Relaxed point defects in MgSiAl2N4 (I-42m)

Each is one defect in a periodic cell, named by the atoms that it adds and removes. Nearby atoms may have rearranged, and its site needn't be the most stable one. Unless it was free, the lattice is the bulk crystal's, which may come from another functional.

N in place of one Si atom (Al20Mg10N41Si9, charge -1), loosely relaxed in r2SCAN:
80
Lattice="-4.4655 0 8.417 -8.931 4.4655 0 -6.6983 -6.6983 -4.2085" pbc="T T T"
N -12.449 -3.46 -3.095
N -7.937 -3.545 -3.069
N -14.387 -0.99 -3.145
Al -11.174 -4.463 -2.085
Al -8.925 -2.245 -2.086
Al -11.168 -0.011 -2.11
Al -6.663 -4.543 -2.035
Al -13.457 -2.198 -2.05
N -7.658 -5.886 -1.052
N -14.812 -3.193 -1.067
N -5.709 -3.228 -1.056
N -12.149 -1.249 -1.062
N -7.67 -1.236 -1.069
N -3.233 -1.241 -1.08
N -10.178 1.248 -1.092
N -10.163 -3.236 -1.044
N -16.161 -2.763 -0.567
Mg -8.868 -4.517 -0.002
Mg -13.46 -4.391 0.001
Si -11.169 -2.242 0.006
Si -6.697 -2.238 0.002
Mg -8.939 -0.001 -0.019
Mg -4.475 0.016 -0.021
Si -11.176 2.224 -0.031
Si -6.696 2.263 -0.008
Mg -13.419 -0.034 0.051
N -10.178 -5.695 1.042
N -7.699 1.259 1.039
N -10.184 3.215 0.985
N -12.156 -3.217 1.069
N -7.684 -3.216 1.066
N -10.177 -1.248 1.056
N -5.716 -1.232 1.055
N -3.236 1.227 1.081
N -12.142 1.255 1.062
N -14.514 -1.127 1.225
Al -17.805 -2.189 2.028
Al -11.171 -4.456 2.096
Al -13.406 -2.176 2.124
Al -8.934 -2.24 2.102
Al -4.485 -2.244 2.108
Al -2.248 -0.071 2.085
Al -15.569 -0.013 2.111
Al -11.181 -0.023 2.113
Al -6.712 0.012 2.1
Al -9.002 2.224 2.075
N -16.883 -0.975 3.148
N -7.946 -0.988 3.143
N -3.519 -0.984 3.137
N -9.927 0.962 3.132
N -12.409 -5.448 3.151
N -14.371 -3.483 3.18
N -9.93 -3.476 3.155
N -12.353 -0.993 3.231
N -14.375 1.036 3.218
N -5.491 1.012 3.159
Mg -11.146 -6.695 4.18
Si -13.399 -4.484 4.235
Si -8.934 -4.469 4.206
Mg -15.633 -2.218 4.205
Mg -6.705 -2.22 4.232
Si -13.379 0.01 4.227
Si -8.935 0 4.203
Si -4.484 0.016 4.203
Mg -11.151 2.255 4.152
Mg -11.161 -2.263 4.27
N -9.868 3.533 5.124
N -7.953 -3.483 5.275
N -14.371 -0.993 5.286
N -9.904 -0.983 5.286
N -5.457 -0.961 5.282
N -12.388 1.011 5.279
N -7.943 1.001 5.255
Al -8.938 -2.243 6.32
Al -11.148 0.027 6.306
Al -6.705 0.018 6.311
Al -13.382 2.252 6.297
Al -8.891 2.304 6.252
N -10.153 1.307 7.326
N -12.108 3.253 7.309

N in place of one Si atom (Al20Mg10N41Si9, charge -3), loosely relaxed in r2SCAN:
80
Lattice="-4.4655 0 8.417 -8.931 4.4655 0 -6.6983 -6.6983 -4.2085" pbc="T T T"
Mg -15.647 -2.211 -4.088
N -12.395 -3.48 -3.153
N -14.336 -0.907 -3.187
N -7.921 -3.488 -3.107
Al -13.39 -2.186 -2.181
Al -11.17 -0.019 -2.156
Al -11.162 -4.473 -2.104
Al -6.637 -4.466 -2.12
Al -8.938 -2.253 -2.103
N -14.741 -3.134 -1.368
N -7.595 -5.814 -1.331
N -5.694 -3.201 -1.068
N -12.132 -1.256 -1.1
N -7.69 -1.259 -1.066
N -3.245 -1.24 -1.097
N -10.203 1.216 -1.12
N -10.149 -3.259 -1.04
N -16.063 -2.677 -0.849
Si -11.206 2.193 -0.07
Mg -8.793 -4.62 -0.028
Mg -13.559 -4.314 -0.043
Si -11.168 -2.25 -0.013
Si -6.698 -2.246 0.007
Mg -13.438 -0.067 0.015
Mg -8.948 -0.003 -0.032
Si -6.722 2.216 0.023
Mg -4.462 -0.053 0.059
N -10.247 3.17 0.922
N -12.168 -3.217 1.049
N -10.19 -1.238 1.046
N -12.169 1.228 1.035
N -10.171 -5.705 1.073
N -7.691 -3.229 1.056
N -5.72 -1.28 1.104
N -7.723 1.205 1.07
N -3.223 1.216 1.075
N -14.511 -1.122 1.234
Al -9.029 2.254 2.025
Al -11.174 -4.455 2.088
Al -4.456 -2.263 2.14
Al -13.418 -2.193 2.121
Al -8.939 -2.228 2.079
Al -2.205 -0.1 2.058
Al -15.577 -0.018 2.112
Al -11.183 0.008 2.119
Al -6.717 0.005 2.111
Al -17.899 -2.238 2.222
N -9.944 -3.43 3.134
N -3.491 -0.974 3.148
N -9.927 0.996 3.138
N -12.377 -5.464 3.171
N -14.307 -3.517 3.198
N -12.357 -0.974 3.213
N -7.96 -0.986 3.15
N -16.895 -0.904 3.167
N -14.376 1.036 3.228
N -5.491 1.018 3.165
Mg -15.645 -2.256 4.059
Si -8.921 -4.392 4.186
Mg -11.169 -2.221 4.239
Mg -6.69 -2.195 4.225
Si -13.368 0.023 4.235
Si -8.944 0.026 4.208
Si -4.468 0.022 4.212
Mg -10.93 2.475 4.247
Si -13.366 -4.492 4.252
N -14.383 -1.013 5.249
N -7.941 -3.426 5.267
N -9.921 -0.967 5.274
N -5.45 -0.959 5.284
N -12.385 1.02 5.291
N -7.948 1.003 5.279
N -10.064 3.337 5.772
Al -8.943 -2.21 6.304
Al -11.159 0.026 6.33
Al -6.689 0.026 6.319
Al -13.381 2.257 6.327
Al -8.943 2.203 6.437
N -10.186 1.136 7.484
N -12.258 3.221 7.487

N in place of one Si atom (Al20Mg10N41Si9, charge -5), loosely relaxed in r2SCAN:
80
Lattice="-4.4655 0 8.417 -8.931 4.4655 0 -6.6983 -6.6983 -4.2085" pbc="T T T"
Mg -6.754 -6.639 -4.024
N -12.386 -3.456 -3.201
N -14.346 -0.937 -3.101
Al -11.154 -4.453 -2.153
Al -8.951 -2.243 -2.16
Al -6.755 -4.449 -2.114
Al -13.37 -2.254 -2.072
Al -11.159 0.002 -2.121
N -7.805 -5.603 -1.309
N -14.401 -3.428 -1.079
N -10.154 -3.223 -1.09
N -5.742 -3.165 -1.106
N -7.73 -1.256 -1.09
N -12.118 -1.231 -1.06
N -10.188 1.251 -1.07
N -3.219 -1.253 -1.039
Mg -13.424 0.041 -0.052
Mg -8.835 -4.572 -0.016
Si -11.116 -2.235 -0.011
Si -6.736 -2.231 -0.018
Mg -8.922 0.025 -0.019
Mg -4.503 0.028 -0.047
Si -11.161 2.227 0.022
Si -6.71 2.228 -0.014
N -14.606 -3.276 0.365
N -5.73 -1.264 1.044
N -10.16 -1.196 1.05
N -3.271 1.258 0.965
N -10.206 -5.681 1.074
N -11.995 -3.222 1.063
N -7.742 -3.172 1.057
N -7.7 1.226 1.069
N -12.152 1.26 1.052
N -10.201 3.184 1.097
N -14.466 -0.792 1.271
Al -13.657 -2.329 1.652
Al -11.134 -4.442 2.13
Al -4.505 -2.266 2.104
Al -8.956 -2.214 2.091
Al -11.199 0.011 2.113
Al -6.698 0.002 2.087
Al -2.249 0.032 2.093
Al -15.637 0.099 2.149
Al -17.962 -2.232 2.189
Al -8.901 2.238 2.165
N -14.379 -3.477 3.045
N -7.95 -1.001 3.126
N -3.506 -1.005 3.105
N -5.396 0.942 3.102
N -12.388 -5.447 3.158
N -9.919 -3.434 3.184
N -16.922 -0.916 3.166
N -12.368 -0.89 3.194
N -9.913 0.983 3.165
N -14.431 1.113 3.284
Mg -15.63 -2.247 4.036
Si -13.442 -4.42 4.137
Si -8.933 -4.426 4.244
Mg -11.228 -2.186 4.153
Si -13.413 0.019 4.198
Si -8.93 -0.025 4.212
Si -4.425 -0.013 4.205
Mg -11.213 2.237 4.205
Mg -6.715 -2.154 4.284
Mg -6.54 2.096 4.283
N -12.434 -3.423 5.177
N -14.429 -0.998 5.235
N -7.949 -3.431 5.307
N -9.948 -0.998 5.26
N -5.42 -0.961 5.305
N -7.895 0.818 5.273
N -12.464 0.982 5.315
N -10.376 3.281 5.537
Al -8.832 2.473 5.877
Al -8.957 -2.196 6.319
Al -11.183 0.027 6.309
Al -6.675 -0.015 6.36
Al -13.36 2.269 6.356
N -10.26 1.173 7.402
N -12.292 3.269 7.539

N in place of one Si atom (Al20Mg10N41Si9, charge +2, atomic moments summing to 0.7 μB), loosely relaxed in r2SCAN:
80
Lattice="-4.4655 0 8.417 -8.931 4.4655 0 -6.6983 -6.6983 -4.2085" pbc="T T T"
N -14.403 -1.007 -3.172
N -12.458 -3.463 -3.103
N -7.947 -3.545 -3.08
Al -11.184 -4.461 -2.085
Al -6.639 -4.495 -2.107
Al -13.413 -2.169 -2.116
Al -8.934 -2.239 -2.087
Al -11.169 -0.005 -2.109
N -5.717 -3.251 -1.055
N -10.183 -3.227 -1.058
N -12.176 -1.251 -1.058
N -7.671 -1.245 -1.069
N -3.231 -1.245 -1.065
N -10.179 1.248 -1.073
N -7.601 -5.93 -0.977
N -14.855 -3.132 -0.979
N -15.911 -2.518 -0.347
Mg -8.931 -4.472 -0.003
Si -11.176 -2.237 0
Si -6.702 -2.24 -0.003
Mg -13.378 0.014 0.016
Mg -8.938 -0.016 -0.028
Mg -4.489 0.007 -0.029
Si -11.178 2.22 -0.021
Si -6.692 2.269 -0.028
N -16.444 -3.051 0.789
N -10.194 -5.689 1.026
N -7.689 1.274 1.04
N -10.173 3.223 1.038
N -12.175 -3.226 1.051
N -7.698 -3.228 1.052
N -10.191 -1.245 1.053
N -5.716 -1.243 1.05
N -3.231 1.231 1.089
N -12.141 1.258 1.079
N -14.46 -1.066 1.333
Al -2.314 -0.082 2.043
Al -9.007 2.157 2.033
Al -11.183 -4.46 2.096
Al -8.951 -2.234 2.095
Al -4.487 -2.24 2.103
Al -17.882 -2.141 2.053
Al -11.176 -0.021 2.109
Al -6.71 -0.007 2.093
Al -13.341 -2.255 2.177
Al -15.653 0.058 2.163
N -12.422 -5.454 3.143
N -9.937 -3.484 3.142
N -16.886 -0.996 3.135
N -7.957 -0.99 3.128
N -5.483 0.991 3.139
N -14.386 -3.487 3.171
N -12.375 -0.995 3.204
N -3.49 -0.992 3.16
N -14.38 1.014 3.189
N -9.926 0.988 3.157
Si -13.396 -4.493 4.23
Si -8.945 -4.465 4.194
Mg -15.633 -2.223 4.222
Mg -6.718 -2.217 4.226
Si -13.398 -0.005 4.229
Si -8.932 -0.019 4.205
Si -4.496 0.007 4.203
Mg -11.228 2.173 4.171
Mg -6.719 2.239 4.209
Mg -11.152 -2.256 4.261
N -7.932 0.981 5.244
N -7.959 -3.495 5.265
N -14.383 -0.997 5.283
N -9.906 -0.989 5.284
N -5.46 -0.978 5.273
N -12.409 0.985 5.289
Al -8.933 -2.246 6.316
Al -11.156 0.003 6.305
Al -6.702 -0.006 6.31
Al -13.403 2.234 6.292
Al -8.838 2.221 6.282
N -10.154 1.316 7.297
N -12.102 3.247 7.272
Mg -4.463 -0.008 8.359

N in place of one Si atom (Al20Mg10N41Si9, charge -2, atomic moments summing to 0.7 μB), loosely relaxed in r2SCAN:
80
Lattice="-4.4655 0 8.417 -8.931 4.4655 0 -6.6983 -6.6983 -4.2085" pbc="T T T"
Mg -6.71 -6.682 -4.159
N -14.356 -0.936 -3.184
N -12.412 -3.473 -3.134
N -7.926 -3.504 -3.099
Al -13.391 -2.171 -2.158
Al -11.166 -4.467 -2.093
Al -6.629 -4.466 -2.113
Al -8.931 -2.249 -2.094
Al -11.165 -0.011 -2.137
N -7.592 -5.824 -1.259
N -14.754 -3.128 -1.286
N -5.695 -3.207 -1.063
N -12.134 -1.252 -1.088
N -7.683 -1.253 -1.063
N -3.237 -1.237 -1.086
N -10.192 1.228 -1.103
N -10.15 -3.254 -1.039
N -16.064 -2.672 -0.865
Si -11.194 2.205 -0.052
Mg -8.82 -4.59 -0.012
Mg -13.53 -4.342 -0.022
Si -11.166 -2.247 -0.005
Si -6.697 -2.243 0.009
Mg -13.427 -0.053 0.029
Mg -8.944 -0.006 -0.024
Mg -4.467 -0.032 0.038
Si -6.715 2.223 0.022
N -12.158 1.241 1.048
N -10.224 3.189 0.957
N -10.17 -5.705 1.069
N -12.168 -3.217 1.051
N -7.688 -3.231 1.057
N -5.719 -1.266 1.092
N -10.186 -1.242 1.051
N -7.713 1.22 1.071
N -3.224 1.227 1.077
N -14.515 -1.126 1.22
Al -9.017 2.223 2.037
Al -11.173 -4.454 2.087
Al -4.468 -2.26 2.133
Al -13.418 -2.187 2.118
Al -8.935 -2.233 2.085
Al -2.243 -0.081 2.058
Al -15.574 -0.022 2.111
Al -11.183 -0.005 2.118
Al -6.713 0.002 2.116
Al -17.867 -2.241 2.169
N -9.939 -3.444 3.138
N -3.5 -0.975 3.143
N -9.928 0.987 3.137
N -12.391 -5.454 3.162
N -14.336 -3.503 3.19
N -12.358 -0.981 3.217
N -7.957 -0.988 3.152
N -16.89 -0.932 3.163
N -14.378 1.032 3.226
N -5.491 1.017 3.167
Mg -15.631 -2.235 4.117
Si -13.38 -4.48 4.237
Si -8.922 -4.417 4.186
Mg -11.165 -2.231 4.244
Mg -6.695 -2.205 4.229
Si -13.372 0.017 4.234
Si -8.941 0.018 4.21
Si -4.472 0.02 4.215
Mg -11.036 2.372 4.229
N -7.947 -3.447 5.271
N -14.377 -1.005 5.267
N -9.916 -0.971 5.281
N -5.452 -0.961 5.286
N -12.388 1.014 5.289
N -7.95 1.005 5.275
N -10.039 3.362 5.589
Al -8.936 -2.217 6.311
Al -11.156 0.026 6.328
Al -6.696 0.025 6.314
Al -13.38 2.253 6.321
Al -8.946 2.234 6.386
N -12.213 3.223 7.446
N -10.179 1.184 7.45

N in place of one Si atom (Al20Mg10N41Si9, charge -4, atomic moments summing to 0.7 μB), loosely relaxed in r2SCAN:
80
Lattice="-4.4655 0 8.417 -8.931 4.4655 0 -6.6983 -6.6983 -4.2085" pbc="T T T"
Mg -6.748 -6.648 -4.065
N -12.397 -3.454 -3.175
N -14.355 -0.952 -3.104
Al -8.947 -2.236 -2.153
Al -11.146 -4.453 -2.148
Al -6.758 -4.453 -2.111
Al -13.369 -2.229 -2.068
Al -11.16 0 -2.118
N -7.803 -5.606 -1.296
N -10.155 -3.22 -1.084
N -5.741 -3.169 -1.103
N -7.722 -1.241 -1.087
N -10.184 1.248 -1.072
N -14.464 -3.376 -1.037
N -3.217 -1.252 -1.048
N -12.124 -1.229 -1.049
Mg -8.843 -4.561 -0.023
Si -11.121 -2.237 -0.008
Si -6.735 -2.229 -0.019
Mg -13.444 0.028 -0.038
Mg -8.924 0.024 -0.008
Mg -4.498 0.027 -0.049
Si -11.161 2.226 0.016
Si -6.705 2.238 -0.013
N -14.621 -3.239 0.368
N -5.729 -1.255 1.039
N -12.158 1.257 1.049
N -3.272 1.258 0.97
N -10.205 -5.683 1.071
N -12.021 -3.23 1.064
N -7.737 -3.173 1.058
N -10.166 -1.206 1.054
N -7.693 1.241 1.079
N -10.194 3.187 1.09
N -14.516 -0.877 1.239
Al -13.58 -2.286 1.773
Al -11.13 -4.447 2.131
Al -4.501 -2.253 2.099
Al -8.952 -2.216 2.095
Al -11.205 0.002 2.108
Al -6.696 -0.001 2.087
Al -2.245 0.038 2.093
Al -15.646 0.077 2.132
Al -17.941 -2.229 2.164
Al -8.929 2.232 2.161
N -14.376 -3.483 3.064
N -7.946 -0.995 3.132
N -3.509 -0.996 3.101
N -5.406 0.953 3.103
N -12.392 -5.447 3.152
N -9.919 -3.439 3.183
N -16.923 -0.925 3.162
N -12.399 -0.941 3.156
N -9.926 0.977 3.164
N -14.425 1.092 3.248
Mg -15.633 -2.242 4.057
Si -13.431 -4.428 4.154
Si -8.935 -4.437 4.242
Mg -11.216 -2.19 4.165
Si -13.416 0.008 4.184
Si -8.929 -0.018 4.21
Si -4.429 -0.008 4.203
Mg -11.206 2.254 4.198
Mg -6.71 -2.177 4.268
Mg -6.533 2.098 4.293
N -12.431 -3.421 5.186
N -14.425 -0.996 5.236
N -7.95 -3.441 5.303
N -9.938 -0.989 5.263
N -5.427 -0.965 5.292
N -7.898 0.861 5.269
N -12.451 0.979 5.287
N -10.303 3.329 5.48
Al -8.865 2.421 5.98
Al -8.955 -2.205 6.319
Al -11.177 0.033 6.306
Al -13.367 2.259 6.339
Al -6.676 -0.014 6.352
N -10.23 1.209 7.378
N -12.269 3.261 7.501

Mg in place of one N atom (Al20Mg11N39Si10, charge +1), loosely relaxed in r2SCAN:
80
Lattice="-4.4655 0 8.417 -8.931 4.4655 0 -6.6983 -6.6983 -4.2085" pbc="T T T"
Mg -6.54 -6.528 -4.086
N -12.407 -3.525 -3.137
Mg -13.635 -0.261 -2.304
Al -11.07 0.036 -2.155
Al -11.146 -4.498 -2.101
Al -8.953 -2.22 -2.124
Al -7.024 -4.489 -1.897
Al -13.438 -2.579 -1.905
N -5.663 -3.283 -1.115
N -10.193 -3.209 -1.079
N -7.664 -1.262 -1.11
N -12.201 -1.213 -1.126
N -10.167 1.269 -1.081
N -3.212 -1.248 -1.048
N -7.847 -5.779 -0.908
N -14.721 -3.412 -0.913
Mg -8.905 0.029 -0.07
Si -11.177 -2.211 -0.034
Si -6.662 -2.219 -0.049
Mg -4.46 0.011 -0.017
Si -6.718 2.215 -0.01
Si -11.134 2.251 0.005
Mg -9.033 -4.452 0.116
Si -15.678 -2.302 0.053
Mg -13.36 -0.012 0.195
N -12.182 -3.208 1.001
N -7.651 -3.2 0.979
N -14.641 -1.293 1.036
N -10.186 -1.178 0.956
N -5.689 -1.248 1.023
N -10.242 -5.738 1.07
N -7.699 1.236 1.052
N -3.216 1.225 1.069
N -12.113 1.271 1.081
N -10.149 3.244 1.064
Al -8.894 -2.122 1.964
Al -15.585 0.013 2.014
Al -11.199 -4.462 2.07
Al -17.897 -2.254 2.081
Al -13.414 -2.265 2.101
Al -4.455 -2.221 2.092
Al -11.147 -0.009 2.098
Al -6.687 0.005 2.073
Al -2.267 -0.043 2.117
Al -8.969 2.182 2.103
N -9.925 -3.325 2.877
N -16.806 -0.977 2.955
N -14.405 -3.496 3.148
N -12.406 -1.009 3.115
N -7.93 -0.972 3.106
N -14.37 0.978 3.093
N -5.459 0.973 3.134
N -12.399 -5.44 3.162
N -3.503 -1.011 3.15
N -9.934 0.952 3.15
Si -9.011 -4.453 3.8
Mg -6.693 -2.236 4.148
Si -13.419 -4.485 4.202
Mg -11.146 -2.275 4.179
Mg -15.683 -2.218 4.177
Si -13.386 -0.004 4.169
Si -8.925 -0.015 4.195
Si -4.49 -0.025 4.202
Mg -11.175 2.212 4.196
Mg -6.707 2.115 4.296
N -7.953 -3.48 5.201
N -14.382 -0.994 5.228
N -9.932 -1.001 5.239
N -12.441 -3.488 5.277
N -5.475 -1.008 5.257
N -7.957 0.919 5.321
N -12.427 0.985 5.26
N -9.959 3.42 5.31
Al -8.895 -2.145 6.273
Al -11.166 0.001 6.275
Al -6.669 -0.023 6.346
Al -8.951 2.197 6.321
Al -13.391 2.266 6.312
N -10.201 1.224 7.352
N -12.158 3.243 7.387

Mg in place of one N atom (Al20Mg11N39Si10, charge +3), loosely relaxed in r2SCAN:
80
Lattice="-4.4655 0 8.417 -8.931 4.4655 0 -6.6983 -6.6983 -4.2085" pbc="T T T"
Mg -14.547 -2.297 -3.189
N -12.426 -3.453 -3.053
Al -11.087 -4.525 -2.082
Al -6.77 -4.337 -2.106
Al -8.927 -2.188 -2.12
Al -11.142 0.038 -2.115
Al -12.868 -2.636 -1.433
N -7.644 -5.685 -1.124
N -14.603 -3.183 -1.102
N -10.167 -3.194 -1.055
N -5.713 -3.199 -1.072
N -7.682 -1.231 -1.063
N -3.209 -1.227 -1.075
N -10.141 1.273 -1.066
N -12.023 -1.133 -0.953
Mg -8.903 -4.451 0.014
Si -15.628 -2.179 -0.005
Si -6.699 -2.209 0.01
Mg -8.899 0.014 0.007
Mg -4.469 0.004 -0.001
Mg -13.394 0.058 0.007
Si -11.16 2.23 -0.01
Si -6.67 2.193 0.044
Si -11.016 -2.151 0.08
N -12.179 -3.156 0.937
N -14.646 -1.203 1.041
N -3.203 1.255 1.027
N -10.084 3.278 1.003
N -10.167 -5.686 1.085
N -7.674 -3.203 1.072
N -10.092 -1.198 1.135
N -5.705 -1.228 1.065
N -7.666 1.243 1.095
N -12.13 1.296 1.069
Al -11.176 -4.41 2.055
Al -17.838 -2.191 2.105
Al -13.427 -2.186 2.087
Al -8.874 -2.208 2.141
Al -4.46 -2.199 2.11
Al -15.618 0.036 2.117
Al -11.172 0.026 2.102
Al -6.68 -0.01 2.132
Al -2.206 0.024 2.065
Al -8.941 2.178 2.109
N -12.537 -5.339 2.987
N -14.442 -3.411 3.131
N -9.947 -3.437 3.114
N -12.417 -0.97 3.11
N -3.46 -0.95 3.141
N -9.939 1.002 3.132
N -16.887 -0.967 3.169
N -7.916 -0.968 3.202
N -14.373 1.023 3.159
N -5.447 0.996 3.184
Si -13.44 -4.407 4.16
Si -8.959 -4.406 4.175
Mg -11.181 -2.196 4.181
Si -13.387 0.009 4.187
Si -8.985 -0.001 4.191
Si -4.433 0.015 4.234
Mg -11.154 2.257 4.184
Mg -15.646 -2.185 4.252
Mg -6.68 -2.227 4.25
Mg -6.73 2.113 4.328
N -12.44 -3.435 5.223
N -12.361 0.981 5.242
N -9.931 3.526 5.238
N -7.977 -3.486 5.287
N -9.933 -0.99 5.265
N -14.377 -0.948 5.269
N -8.074 1.028 5.255
N -5.422 -0.948 5.378
Al -6.88 0.041 6.207
Al -8.949 -2.222 6.305
Al -11.149 -0.005 6.313
Al -13.34 2.138 6.269
Al -8.984 2.295 6.319
N -10.182 1.27 7.369
N -12.123 3.274 7.452
Mg -4.981 -0.314 7.635

Mg in place of one N atom (Al20Mg11N39Si10, charge +5), loosely relaxed in r2SCAN:
80
Lattice="-4.4655 0 8.417 -8.931 4.4655 0 -6.6983 -6.6983 -4.2085" pbc="T T T"
N -12.395 -3.405 -3.082
Mg -12.941 -1.387 -3.124
Al -11.064 -4.519 -2.133
Al -8.947 -2.166 -2.126
Al -11.071 0.047 -2.091
Al -7.002 -4.232 -1.872
Al -12.974 -2.954 -1.294
N -7.673 -5.734 -1.098
N -10.154 -3.196 -1.09
N -3.263 -1.295 -1.06
N -12.171 -1.241 -1.149
N -7.707 -1.237 -1.052
N -10.184 1.29 -1.082
N -5.738 -3.226 -1.034
N -14.685 -3.339 -0.938
Mg -8.974 -4.464 0.036
Si -15.656 -2.259 0.033
Si -11.058 -2.155 -0.03
Si -6.714 -2.181 0.03
Mg -13.409 -0.004 -0.008
Mg -4.496 -0.002 -0.023
Mg -8.897 0.095 -0.031
Si -11.213 2.207 0.015
Si -6.721 2.253 0.05
N -12.208 -3.183 0.835
N -10.183 -5.693 1.048
N -14.667 -1.243 1.045
N -10.182 -1.134 0.997
N -3.192 1.229 1.009
N -7.713 -3.213 1.071
N -5.733 -1.22 1.079
N -12.198 1.235 1.058
N -7.694 1.285 1.103
N -10.222 3.177 1.097
Al -11.203 -4.458 1.993
Al -13.398 -2.213 2.037
Al -8.924 -2.062 1.977
Al -15.551 0.045 2.036
Al -17.921 -2.238 2.08
Al -4.481 -2.211 2.096
Al -11.203 0.039 2.106
Al -6.708 0.034 2.109
Al -2.263 -0.03 2.09
Al -8.97 2.195 2.14
N -14.338 -3.525 3.032
N -10.013 -3.334 2.966
N -12.393 -5.432 3.091
N -12.446 -0.988 3.103
N -3.513 -0.963 3.141
N -16.938 -0.981 3.2
N -7.964 -0.983 3.162
N -14.414 1.008 3.152
N -9.96 0.965 3.17
N -5.474 1.061 3.155
Si -8.715 -4.003 3.728
Mg -15.452 -2.3 4.077
Si -13.395 -4.476 4.154
Mg -11.221 -2.185 4.187
Mg -6.642 -2.149 4.199
Si -13.399 0.019 4.184
Si -9.009 -0.037 4.231
Si -4.475 0.02 4.203
Mg -11.194 2.24 4.197
Mg -6.8 1.974 4.458
N -12.444 -3.449 5.227
N -14.418 -0.973 5.231
N -8.107 -3.6 5.256
N -9.989 -1.028 5.277
N -5.458 -0.947 5.293
N -12.429 0.993 5.272
N -9.969 3.497 5.298
N -8.068 0.875 5.377
Al -9.016 -2.213 6.333
Al -6.761 -0.06 6.339
Al -11.185 0.019 6.322
Al -9.004 2.209 6.316
Al -13.387 2.253 6.295
N -10.225 1.278 7.397
N -12.154 3.287 7.424
Mg -4.698 -0.161 8.287

Mg in place of one N atom (Al20Mg11N39Si10, charge -1), loosely relaxed in r2SCAN:
80
Lattice="-4.4655 0 8.417 -8.931 4.4655 0 -6.6983 -6.6983 -4.2085" pbc="T T T"
Mg -15.348 -1.958 -3.981
N -12.28 -3.668 -3.155
Mg -13.723 -0.321 -2.286
Al -11.088 -4.529 -2.06
Al -7.066 -4.457 -2.081
Al -13.398 -2.606 -2.101
Al -9.009 -2.167 -2.086
Al -11.127 0.037 -2.123
N -12.187 -1.203 -1.063
N -7.676 -1.236 -1.084
N -10.169 1.273 -1.066
N -10.194 -3.201 -1.022
N -5.659 -3.233 -1.05
N -3.206 -1.248 -1.043
N -7.824 -5.723 -0.886
N -14.662 -3.372 -0.909
Si -15.643 -2.262 0.039
Si -11.189 -2.198 0.012
Si -6.653 -2.199 -0.028
Mg -8.911 0.043 -0.034
Mg -4.445 0.023 -0.007
Si -6.679 2.196 -0.015
Si -11.121 2.267 0.026
Mg -8.988 -4.429 0.153
Mg -13.345 0.016 0.196
N -7.634 -3.157 1.019
N -14.609 -1.267 1.044
N -10.173 -1.169 1.002
N -10.228 -5.733 1.078
N -12.159 -3.203 1.066
N -5.681 -1.212 1.055
N -7.68 1.237 1.065
N -3.182 1.205 1.083
N -12.103 1.29 1.108
N -10.126 3.248 1.075
Al -8.884 -2.124 2.004
Al -15.563 0.037 2.009
Al -11.169 -4.472 2.119
Al -13.411 -2.255 2.12
Al -17.879 -2.237 2.101
Al -4.445 -2.193 2.109
Al -11.139 0.003 2.127
Al -6.672 0.022 2.106
Al -2.206 -0.02 2.133
Al -8.927 2.224 2.115
N -9.89 -3.339 2.902
N -16.766 -0.956 2.922
N -14.43 -3.486 3.133
N -12.4 -0.998 3.144
N -7.913 -0.965 3.134
N -14.359 1.003 3.107
N -12.41 -5.424 3.172
N -3.477 -0.992 3.163
N -9.909 0.972 3.163
N -5.446 0.975 3.176
Si -9.04 -4.549 3.842
Si -13.439 -4.457 4.205
Mg -11.137 -2.329 4.211
Mg -6.711 -2.259 4.19
Mg -15.718 -2.203 4.204
Si -13.393 0.006 4.187
Si -8.914 -0.01 4.212
Si -4.472 -0.022 4.226
Mg -11.16 2.228 4.209
Mg -6.68 2.162 4.317
N -7.992 -3.505 5.234
N -9.928 -1.003 5.242
N -14.417 -0.945 5.248
N -12.598 -3.361 5.262
N -5.464 -1.014 5.275
N -7.939 0.925 5.321
N -12.419 0.991 5.262
N -9.939 3.442 5.292
Al -8.918 -2.175 6.295
Al -11.168 -0.009 6.273
Al -8.947 2.21 6.305
Al -13.377 2.264 6.335
Al -6.655 -0.012 6.363
N -10.186 1.201 7.322
N -12.127 3.218 7.381
